Relaxed structures from a DFT study of the (114)[1-10] symmetric tilt grain boundary in C11b WSi2

They can include metastable forms and reference structures, such as a clean host or a free molecule. Learned potentials proposed many of the starting structures, and made any amorphous part.

One form of the boundary (WSi2), relaxed in r2SCAN:
{"group": "P2_1", "cell": {"a": 4.542, "b": 24.01, "c": 6.404, "beta": 110.77}, "sites": [["Si", "2a", 0.0015, 0.427, 0.1537], ["Si", "2a", 0.0693, 0.113, 0.9839], ["Si", "2a", 0.0725, 0.8195, 0.981], ["Si", "2a", 0.0987, 0.7324, 0.5716], ["Si", "2a", 0.1389, 0.0093, 0.1268], ["Si", "2a", 0.1588, 0.633, 0.4478], ["Si", "2a", 0.2158, 0.4471, 0.5838], ["Si", "2a", 0.2265, 0.1959, 0.2502], ["Si", "2a", 0.2833, 0.8075, 0.4229], ["Si", "2a", 0.2911, 0.5516, 0.7301], ["Si", "2a", 0.3541, 0.9895, 0.5568], ["Si", "2a", 0.3557, 0.3672, 0.8717], ["Si", "2a", 0.3738, 0.2684, 0.7459], ["Si", "2a", 0.4109, 0.1701, 0.7032], ["Si", "2a", 0.4258, 0.8864, 0.7054], ["Si", "2a", 0.4982, 0.0702, 0.8437], ["W", "2a", 0.0533, 0.7164, 0.1679], ["W", "2a", 0.074, 0.5303, 0.3012], ["W", "2a", 0.1523, 0.3455, 0.4409], ["W", "2a", 0.2129, 0.9067, 0.2724], ["W", "2a", 0.279, 0.0925, 0.4118], ["W", "2a", 0.35, 0.6531, 0.8748], ["W", "2a", 0.4307, 0.4691, 0.0133], ["W", "2a", 0.4812, 0.2852, 0.1495]]}

One form of the boundary (64 Si and 32 W atoms), relaxed in r2SCAN:
96
Lattice="4.5419 0 0 0 11.9755 0 0 0 24.0417" pbc="T T T"
W 1.394 2.994 0.44
W 3.67 8.982 0.44
Si 1.398 5.582 0.945
Si 3.663 11.545 0.958
Si 3.661 2.151 1.422
Si 1.398 8.145 1.43
W 3.67 4.713 1.909
W 1.395 10.694 1.945
Si 1.376 1.29 2.425
Si 3.67 7.305 2.426
Si 1.405 3.854 2.864
Si 3.664 9.83 2.887
W 3.644 0.454 3.42
W 1.391 6.411 3.368
Si 3.663 3.011 3.901
Si 1.419 8.933 4.002
Si 3.706 5.614 4.302
Si 1.324 11.576 4.383
W 1.433 2.184 4.848
W 3.719 8.179 4.877
Si 1.195 4.654 5.265
Si 3.578 10.674 5.261
Si 3.8 1.471 5.94
Si 2.656 6.404 6.218
W 3.404 3.972 6.415
W 1.138 9.96 6.485
Si 1.886 0.416 6.683
Si 0.742 7.459 6.96
Si 0.964 4.686 7.64
Si 3.347 10.642 7.636
W 0.822 2.192 8.024
W 3.109 8.172 8.053
Si 3.217 5.588 8.518
Si 0.836 11.602 8.599
Si 3.123 2.945 8.898
Si 0.879 8.999 9
W 3.151 0.423 9.533
W 0.898 6.441 9.481
Si 0.878 3.843 10.014
Si 3.137 9.842 10.037
Si 0.872 1.318 10.475
Si 3.166 7.277 10.476
W 3.147 4.707 10.956
W 0.872 10.7 10.991
Si 3.144 2.157 11.471
Si 0.881 8.139 11.479
Si 0.879 5.558 11.943
Si 3.144 11.569 11.956
W 0.871 2.994 12.461
W 3.148 8.982 12.461
Si 0.879 0.43 12.979
Si 3.144 6.394 12.966
Si 0.881 9.824 13.443
Si 3.144 3.831 13.451
W 0.872 7.263 13.93
W 3.147 1.281 13.966
Si 0.872 4.67 14.446
Si 3.166 10.686 14.446
Si 0.878 2.145 14.908
Si 3.137 8.121 14.884
W 3.151 5.564 15.389
W 0.898 11.522 15.441
Si 0.879 8.964 15.922
Si 3.123 3.043 16.023
Si 0.836 6.362 16.323
Si 3.217 0.399 16.404
W 0.822 3.796 16.898
W 3.109 9.791 16.869
Si 0.964 1.302 17.282
Si 3.347 7.321 17.286
Si 0.742 10.504 17.961
Si 1.886 5.571 18.239
W 1.138 8.004 18.436
W 3.404 2.016 18.506
Si 2.656 11.559 18.704
Si 3.8 4.516 18.981
Si 1.195 1.334 19.656
Si 3.578 7.289 19.661
W 3.719 9.784 20.045
W 1.433 3.803 20.074
Si 1.324 6.387 20.539
Si 3.706 0.374 20.62
Si 1.419 9.031 20.919
Si 3.663 2.977 21.021
W 3.644 5.534 21.502
W 1.391 11.552 21.554
Si 3.664 8.133 22.035
Si 1.405 2.134 22.058
Si 1.376 4.698 22.497
Si 3.67 10.658 22.496
W 3.67 1.275 23.012
W 1.395 7.269 22.976
Si 3.661 3.837 23.5
Si 1.398 9.818 23.492
Si 1.398 0.406 23.976
Si 3.663 6.418 23.964

One form of the boundary (104 Si and 52 W atoms), relaxed in r2SCAN:
156
Lattice="6.8128 5.9878 0 -6.8128 5.9878 0 0 0 26.5669" pbc="T T T"
W -3.383 5.088 0.095
W 1.159 5.084 0.08
W 5.703 5.085 0.109
Si -1.112 1.662 0.601
Si -3.389 7.656 0.593
Si 1.169 7.652 0.595
Si -1.111 4.244 1.077
Si 3.428 4.241 1.07
Si 1.161 10.223 1.079
W -5.654 6.801 1.563
W -1.107 6.806 1.564
W 3.433 6.802 1.57
Si -3.369 3.393 2.092
Si 1.151 3.385 2.069
Si -1.116 9.384 2.096
Si 1.176 5.962 2.55
Si -3.382 5.958 2.551
Si 5.698 5.954 2.579
W -1.125 2.521 3.056
W -3.385 8.507 3.071
W 1.16 8.521 3.081
Si -5.658 5.094 3.597
Si -1.076 5.091 3.552
Si 3.429 5.089 3.594
Si 1.113 1.656 4.02
Si 3.409 7.626 4.025
Si -1.106 7.657 3.957
W 1.163 4.227 4.454
W -3.353 4.275 4.502
W -1.118 10.215 4.523
Si -3.515 6.793 5.036
Si 1.114 6.741 5.104
Si 5.677 6.763 5.084
Si -1.058 3.448 5.535
Si 3.444 3.447 5.623
Si 1.161 9.474 5.629
W -5.725 5.983 6.045
W 3.408 5.955 6.074
Si -1.055 8.236 6.258
Si 3.428 8.491 6.328
Si 1.139 2.574 6.351
Si -2.042 5.526 6.573
W -1.147 1.772 7.487
W -3.434 7.651 7.467
W 1.191 7.732 7.492
Si 5.63 5.289 7.588
Si 1.259 5.25 7.746
Si -3.864 5.071 7.895
Si -1.138 8.538 8.524
Si 1.108 2.601 8.594
Si 3.411 8.591 8.594
W -1.118 6.024 8.915
W -5.77 6.081 8.996
W 3.405 6.07 8.965
Si -1.155 3.534 9.341
Si 3.402 3.52 9.301
Si 1.083 9.495 9.36
Si -3.428 6.857 9.899
Si 1.121 6.861 9.909
Si 5.627 6.894 9.921
W -3.437 4.332 10.434
W 1.128 4.323 10.424
W -1.165 10.316 10.361
Si -1.158 7.731 10.908
Si 3.38 7.739 10.948
Si 1.109 1.754 10.953
Si -5.711 5.176 11.388
Si -1.151 5.171 11.363
Si 3.385 5.167 11.376
W -1.163 2.628 11.904
W -3.418 8.608 11.881
W 1.103 8.612 11.892
Si -3.427 6.043 12.394
Si 1.109 6.043 12.386
Si 5.652 6.044 12.394
Si -3.437 3.468 12.879
Si 1.115 3.471 12.867
Si -1.159 9.455 12.856
W -5.703 6.891 13.392
W -1.159 6.891 13.363
W 3.383 6.888 13.379
Si -1.169 4.324 13.878
Si 3.389 4.32 13.876
Si 1.112 10.314 13.885
Si -1.161 1.752 14.362
Si -3.428 7.735 14.354
Si 1.111 7.731 14.361
W 1.107 5.169 14.847
W 5.654 5.175 14.846
W -3.433 5.174 14.853
Si 1.116 2.591 15.379
Si -1.151 8.591 15.352
Si 3.369 8.582 15.376
Si -1.176 6.013 15.833
Si 3.382 6.018 15.835
Si -5.698 6.022 15.863
W 1.125 9.455 16.34
W -1.16 3.454 16.365
W 3.385 3.468 16.355
Si 1.076 6.885 16.835
Si -3.429 6.886 16.878
Si 5.658 6.881 16.88
Si 1.106 4.319 17.24
Si -3.409 4.35 17.309
Si -1.113 10.319 17.303
W -1.163 7.749 17.738
W 1.118 1.76 17.807
W 3.353 7.7 17.786
Si 3.515 5.183 18.32
Si -5.677 5.212 18.367
Si -1.114 5.235 18.387
Si 1.058 8.527 18.818
Si -1.161 2.501 18.912
Si -3.444 8.528 18.906
W 5.725 5.993 19.329
W -3.408 6.021 19.357
Si 1.055 3.739 19.542
Si -3.428 3.485 19.611
Si -1.139 9.401 19.634
Si 2.042 6.45 19.857
W -1.191 4.243 20.775
W 3.434 4.324 20.75
W 1.147 10.203 20.771
Si -5.63 6.687 20.871
Si -1.259 6.725 21.029
Si 3.864 6.904 21.179
Si 1.138 3.437 21.808
Si -3.411 3.384 21.877
Si -1.108 9.375 21.878
W -3.405 5.906 22.249
W 1.118 5.952 22.199
W 5.77 5.894 22.28
Si -1.083 2.48 22.644
Si 1.155 8.441 22.625
Si -3.402 8.455 22.584
Si -5.627 5.082 23.204
Si -1.121 5.115 23.193
Si 3.428 5.118 23.182
W 1.165 1.66 23.645
W 3.437 7.643 23.718
W -1.128 7.652 23.708
Si -3.38 4.236 24.232
Si 1.158 4.244 24.191
Si -1.109 10.222 24.236
Si 1.151 6.804 24.647
Si -3.385 6.808 24.66
Si 5.711 6.8 24.672
W -1.103 3.363 25.175
W 3.418 3.368 25.165
W 1.163 9.348 25.187
Si -5.652 5.932 25.677
Si -1.109 5.933 25.67
Si 3.427 5.933 25.677
Si 1.159 2.52 26.14
Si -1.115 8.504 26.15
Si 3.437 8.507 26.163

One form of the boundary (WSi2), relaxed in r2SCAN:
{"group": "P2_1/m", "cell": {"a": 4.542, "b": 25.17, "c": 6.404, "beta": 110.77}, "sites": [["Si", "2e", 0.1682, 0.75, 0.3556], ["Si", "2e", 0.2387, 0.25, 0.1273], ["Si", "4f", 0.036, 0.5497, 0.0706], ["Si", "4f", 0.1023, 0.1288, 0.2068], ["Si", "4f", 0.252, 0.5697, 0.5029], ["Si", "4f", 0.3179, 0.669, 0.65], ["Si", "4f", 0.3242, 0.1062, 0.6453], ["Si", "4f", 0.3929, 0.0092, 0.785], ["Si", "4f", 0.4643, 0.1861, 0.9271], ["W", "4f", 0.1069, 0.6489, 0.2167], ["W", "4f", 0.1773, 0.0288, 0.3565], ["W", "4f", 0.2573, 0.1998, 0.5051], ["W", "4f", 0.4652, 0.5882, 0.9311]]}

One form of the boundary (WSi2), relaxed in r2SCAN:
{"group": "P2_1/m", "cell": {"a": 4.542, "b": 25.171, "c": 6.404, "beta": 110.77}, "sites": [["Si", "2e", 0.2616, 0.25, 0.373], ["Si", "2e", 0.332, 0.75, 0.1446], ["Si", "4f", 0.0356, 0.186, 0.5728], ["Si", "4f", 0.1071, 0.0092, 0.7151], ["Si", "4f", 0.1758, 0.1062, 0.8547], ["Si", "4f", 0.1824, 0.669, 0.8501], ["Si", "4f", 0.248, 0.5697, 0.9972], ["Si", "4f", 0.3975, 0.1288, 0.2932], ["Si", "4f", 0.4641, 0.5497, 0.4295], ["W", "4f", 0.0349, 0.5882, 0.5689], ["W", "4f", 0.2424, 0.1999, 0.9948], ["W", "4f", 0.3227, 0.0288, 0.1435], ["W", "4f", 0.3932, 0.6489, 0.2833]]}

One form of the boundary (92 Si and 46 W atoms), relaxed in r2SCAN:
138
Lattice="6.8128 5.9878 0 -6.8128 5.9878 0 0 0 23.6399" pbc="T T T"
Si 2.297 3.412 0.248
Si -2.256 3.403 0.253
Si 0.016 9.413 0.254
W -6.797 5.985 0.761
W -2.253 5.981 0.763
W 2.286 5.977 0.759
Si 0.022 2.568 1.269
Si -2.243 8.56 1.252
Si 2.272 8.562 1.271
Si -4.526 5.14 1.74
Si 0.021 5.13 1.748
Si 4.551 5.136 1.725
W 0.03 7.689 2.235
W -4.525 7.694 2.258
W 4.561 7.704 2.26
Si -2.256 4.287 2.763
Si 2.296 4.271 2.777
Si -0.007 10.26 2.759
Si 0.021 0.848 3.154
Si -2.234 6.835 3.199
Si 2.315 6.799 3.192
W -2.254 9.393 3.646
W 2.256 9.428 3.707
W 0.026 3.414 3.755
Si -4.485 5.947 4.249
Si 0.053 5.97 4.24
Si 4.628 5.914 4.292
Si -2.21 2.601 4.701
Si 2.275 2.612 4.818
Si -0.051 8.702 4.782
W 2.344 5.128 5.235
W -2.156 5.166 5.184
Si -0.018 1.411 5.465
Si 2.186 7.607 5.491
Si -2.266 7.709 5.534
Si 1.392 10.439 6.135
Si 0.106 4.422 6.554
W -4.532 6.794 6.634
Si -3.314 3.491 6.705
W -0.012 6.893 6.66
W 4.461 6.967 6.68
Si 4.434 4.44 6.933
Si -0.011 1.667 7.743
Si -2.282 7.679 7.788
Si 2.17 7.67 7.834
W 2.233 5.169 8.139
W -0.088 11.132 8.132
W -2.192 5.173 8.157
Si 2.232 2.624 8.508
Si -0.013 8.657 8.531
Si -2.219 2.602 8.672
Si -4.547 5.916 9.052
Si -0.001 5.979 9.117
Si 4.502 5.974 9.1
W -0.007 3.422 9.617
W -2.303 9.42 9.623
W 2.256 9.403 9.681
Si -0.006 0.84 10.111
Si -2.289 6.851 10.135
Si 2.251 6.832 10.163
Si -2.288 4.291 10.59
Si 2.254 4.275 10.569
Si -0.025 10.273 10.559
W -4.564 7.705 11.059
W -0.024 7.713 11.105
W 4.529 7.709 11.101
Si -4.556 5.15 11.583
Si -0.017 5.141 11.603
Si 4.525 5.141 11.593
Si -0.016 2.563 12.074
Si -2.297 8.564 12.068
Si 2.256 8.572 12.073
W -2.286 5.999 12.579
W 2.253 5.995 12.583
W 6.797 5.99 12.581
Si -2.272 3.414 13.091
Si 2.243 3.416 13.072
Si -0.022 9.408 13.089
Si -4.551 6.84 13.545
Si -0.021 6.846 13.568
Si 4.526 6.835 13.56
W -4.561 4.271 14.08
W -0.03 4.287 14.055
W 4.525 4.281 14.078
Si 0.007 1.716 14.579
Si -2.296 7.704 14.597
Si 2.256 7.689 14.583
Si 2.234 5.141 15.019
Si -2.315 5.176 15.012
Si -0.021 11.128 14.974
W -2.256 2.548 15.527
W 2.254 2.582 15.466
W -0.026 8.562 15.575
Si -0.053 6.006 16.06
Si 4.485 6.029 16.069
Si -4.628 6.062 16.112
Si 2.21 9.375 16.521
Si 0.051 3.274 16.602
Si -2.275 9.364 16.638
W 2.156 6.809 17.004
W -2.344 6.848 17.055
Si -2.186 4.369 17.311
Si 0.018 10.564 17.285
Si 2.266 4.266 17.354
Si -1.392 1.537 17.955
Si -0.106 7.553 18.374
W -4.461 5.008 18.5
W 0.012 5.083 18.48
W 4.532 5.181 18.454
Si 3.314 8.484 18.525
Si -4.434 7.536 18.753
Si 2.282 4.297 19.608
Si 0.011 10.309 19.563
Si -2.17 4.305 19.654
W 0.088 0.843 19.952
W -2.233 6.807 19.958
W 2.192 6.803 19.977
Si -2.232 9.351 20.328
Si 0.013 3.318 20.351
Si 2.219 9.373 20.492
Si -4.502 6.001 20.92
Si 0.001 5.997 20.937
Si 4.547 6.06 20.872
W 2.303 2.556 21.443
W 0.007 8.553 21.437
W -2.256 2.572 21.501
Si 0.006 11.136 21.931
Si -2.251 5.144 21.983
Si 2.289 5.125 21.955
Si 0.025 1.702 22.379
Si -2.254 7.701 22.389
Si 2.288 7.684 22.41
W -4.529 4.266 22.921
W 0.024 4.262 22.925
W 4.564 4.27 22.879
Si -4.525 6.834 23.413
Si 0.017 6.834 23.423
Si 4.556 6.826 23.403

The boundary's supercell (96 Si and 48 W atoms), relaxed in r2SCAN:
144
Lattice="6.8128 -5.9878 0 6.8128 5.9878 0 0 0 24.0096" pbc="T T T"
Si 4.851 -2.643 0.251
Si 9.393 -2.643 0.251
Si 7.122 3.344 0.251
W 0.311 -0.07 0.742
W 4.852 -0.07 0.742
W 9.394 -0.07 0.742
Si 7.124 -3.483 1.272
Si 4.853 2.504 1.272
Si 9.394 2.504 1.272
Si 2.579 -0.91 1.747
Si 7.121 -0.91 1.747
Si 11.663 -0.91 1.747
W 2.583 1.64 2.238
W 7.125 1.64 2.238
W 11.667 1.64 2.237
Si 4.844 -1.752 2.732
Si 9.385 -1.752 2.732
Si 7.114 4.235 2.732
Si 7.135 -5.206 3.187
Si 4.864 0.782 3.187
Si 9.406 0.782 3.187
W 7.099 -2.63 3.702
W 4.828 3.358 3.703
W 9.369 3.358 3.702
Si 2.596 -0.11 4.313
Si 7.139 -0.109 4.312
Si 11.68 -0.11 4.312
Si 4.853 -3.445 4.617
Si 9.395 -3.444 4.617
Si 7.124 2.543 4.617
W 4.911 -0.871 5.166
W 9.453 -0.871 5.166
W 7.181 5.117 5.166
Si 6.833 -4.429 5.562
Si 4.561 1.558 5.563
Si 9.104 1.558 5.563
Si 3.713 -2.58 6.457
Si 8.255 -2.579 6.457
Si 5.983 3.408 6.456
W 2.193 0.991 6.78
W 6.735 0.99 6.78
W 11.278 0.99 6.779
Si 1.824 -1.507 7.283
Si 6.366 -1.507 7.283
Si 10.908 -1.507 7.284
Si 6.579 -4.216 7.925
Si 4.307 1.771 7.925
Si 8.849 1.772 7.925
W 4.177 -0.757 8.333
W 8.718 -0.757 8.333
W 6.448 5.231 8.333
Si 4.286 -3.316 8.814
Si 8.828 -3.316 8.814
Si 6.557 2.672 8.814
Si 1.95 0.086 9.287
Si 6.492 0.086 9.286
Si 11.034 0.086 9.286
W 6.517 -2.477 9.783
W 4.246 3.511 9.783
W 8.788 3.511 9.783
Si 6.5 -5.061 10.321
Si 4.229 0.926 10.321
Si 8.771 0.926 10.321
Si 4.242 -1.627 10.768
Si 8.784 -1.627 10.768
Si 6.513 4.361 10.768
W 8.769 -4.193 11.271
W 6.498 1.794 11.271
W 11.04 1.795 11.271
Si 1.964 -0.769 11.781
Si 6.506 -0.769 11.781
Si 11.048 -0.769 11.781
Si 6.504 -3.344 12.256
Si 4.233 2.643 12.256
Si 8.775 2.643 12.256
W 4.231 0.07 12.747
W 8.773 0.07 12.747
W 13.315 0.07 12.747
Si 4.231 -2.504 13.277
Si 8.773 -2.504 13.277
Si 6.502 3.483 13.277
Si 1.963 0.91 13.752
Si 6.505 0.91 13.752
Si 11.047 0.91 13.752
W 1.959 -1.64 14.242
W 6.501 -1.64 14.242
W 11.043 -1.64 14.242
Si 6.511 -4.235 14.737
Si 4.24 1.752 14.736
Si 8.782 1.752 14.736
Si 4.22 -0.782 15.192
Si 8.762 -0.782 15.192
Si 6.491 5.206 15.192
W 4.256 -3.358 15.707
W 8.798 -3.358 15.707
W 6.527 2.63 15.707
Si 1.945 0.11 16.316
Si 6.487 0.109 16.317
Si 11.029 0.11 16.317
Si 6.502 -2.543 16.622
Si 4.231 3.444 16.622
Si 8.773 3.445 16.622
W 6.444 -5.117 17.171
W 4.173 0.871 17.171
W 8.715 0.871 17.171
Si 4.522 -1.558 17.567
Si 9.065 -1.558 17.568
Si 6.793 4.429 17.567
Si 7.643 -3.408 18.461
Si 5.371 2.579 18.462
Si 9.913 2.58 18.462
W 2.348 -0.99 18.784
W 6.891 -0.99 18.784
W 11.433 -0.991 18.785
Si 2.718 1.507 19.288
Si 7.259 1.507 19.288
Si 11.801 1.507 19.288
Si 4.777 -1.772 19.93
Si 9.319 -1.771 19.93
Si 7.047 4.216 19.93
W 7.178 -5.231 20.337
W 4.907 0.757 20.337
W 9.448 0.757 20.338
Si 7.069 -2.672 20.819
Si 4.798 3.316 20.819
Si 9.34 3.316 20.818
Si 2.592 -0.086 21.291
Si 7.134 -0.086 21.291
Si 11.676 -0.086 21.291
W 4.838 -3.511 21.788
W 9.38 -3.511 21.788
W 7.109 2.477 21.788
Si 4.854 -0.926 22.326
Si 9.396 -0.926 22.326
Si 7.125 5.061 22.326
Si 7.113 -4.361 22.773
Si 4.842 1.627 22.773
Si 9.383 1.627 22.773
W 2.586 -1.795 23.276
W 7.127 -1.794 23.276
W 4.857 4.193 23.276
Si 2.578 0.769 23.785
Si 7.12 0.769 23.785
Si 11.662 0.769 23.785

The cleaved cell (32 Si and 16 W atoms), relaxed in r2SCAN:
48
Lattice="4.5419 0 0 -2.2709 5.9878 0 0 0 37.0096" pbc="T T F"
Si 4.276 0.491 6.399
W 2.005 0.81 7.423
Si -0.278 4.319 7.82
Si -0.269 1.971 8.18
W 1.998 5.225 8.816
Si 2 2.681 9.195
Si 1.999 0.075 9.787
W -0.272 3.509 10.311
Si -0.271 0.946 10.733
Si 1.999 4.353 11.253
W 2 1.802 11.761
Si -0.272 5.224 12.26
Si -0.271 2.645 12.746
W 4.269 0.083 13.232
Si 1.998 3.497 13.758
Si 2 0.926 14.228
W -0.274 4.36 14.741
Si -0.265 1.766 15.222
Si 1.986 5.223 15.671
W 2.024 2.644 16.198
Si 1.984 0.124 16.8
Si -0.275 3.461 17.107
W -0.333 0.886 17.662
Si 2.293 4.448 18.054
Si 0.875 2.596 18.94
W 0.118 5.013 19.273
Si 2.749 1.519 19.779
Si 2.542 4.228 20.418
W 0.394 0.765 20.82
Si 0.289 3.326 21.308
Si 0.35 5.911 21.78
W 2.597 2.483 22.266
Si 2.614 5.072 22.822
Si 0.331 1.634 23.263
W 0.346 4.201 23.758
Si 2.609 0.771 24.272
Si 2.612 3.348 24.747
W -1.93 5.923 25.255
Si 0.341 2.488 25.76
Si 0.34 5.069 26.281
W 2.613 1.644 26.696
Si 2.612 4.197 27.226
Si 0.341 0.816 27.821
W 0.341 3.358 28.193
Si 2.611 0.11 28.835
Si 2.613 2.456 29.192
W 2.611 4.934 29.589
Si 0.341 4.609 30.611
